Relaxed crystal structures

Cu2Te5I2 (P-3m1), relaxed in r2SCAN+rVV10:
{"group": "P-3m1", "cell": {"a": 4.37, "c": 17.174}, "sites": [["Te", "1a", 0, 0, 0], ["Te", "2d", "1/3", "2/3", 0.1098], ["Te", "2d", "1/3", "2/3", 0.7917], ["Cu", "2d", "1/3", "2/3", 0.6444], ["I", "2d", "1/3", "2/3", 0.4004]]}

Te (R-3m), relaxed in r2SCAN+rVV10:
{"group": "R-3m", "cell": {"a": 4.445, "c": 5.591}, "sites": [["Te", "3a", 0, 0, 0]]}

RhTeI (Pmmn), relaxed in r2SCAN+rVV10:
{"group": "Pmmn", "origin": 2, "cell": {"a": 3.932, "b": 5.228, "c": 8.316}, "sites": [["Rh", "2b", 0.25, 0.75, 0.1393], ["Te", "2a", 0.25, 0.25, 0.0683], ["I", "2a", 0.25, 0.25, 0.6372]]}

Rh2Ru2Te3I2 (R3m), relaxed in r2SCAN+rVV10:
{"group": "R3m", "cell": {"a": 3.967, "c": 45.13}, "sites": [["Te", "3a", 0, 0, 0.6667], ["Rh", "3a", 0, 0, 0.0311], ["Rh", "3a", 0, 0, 0.969], ["Te", "3a", 0, 0, 0.3995], ["Te", "3a", 0, 0, 0.2672], ["Ru", "3a", 0, 0, 0.0935], ["Ru", "3a", 0, 0, 0.9066], ["I", "3a", 0, 0, 0.7953], ["I", "3a", 0, 0, 0.5379]]}

PtTeSe (C2/m), relaxed in r2SCAN+rVV10:
{"group": "C2/m", "cell": {"a": 12.318, "b": 3.905, "c": 6.733, "beta": 122.23}, "sites": [["Pt", "4i", 0.2502, 0, 0.2578], ["Te", "4i", 0.8812, 0, 0.2101], ["Se", "4i", 0.6266, 0, 0.2947]]}
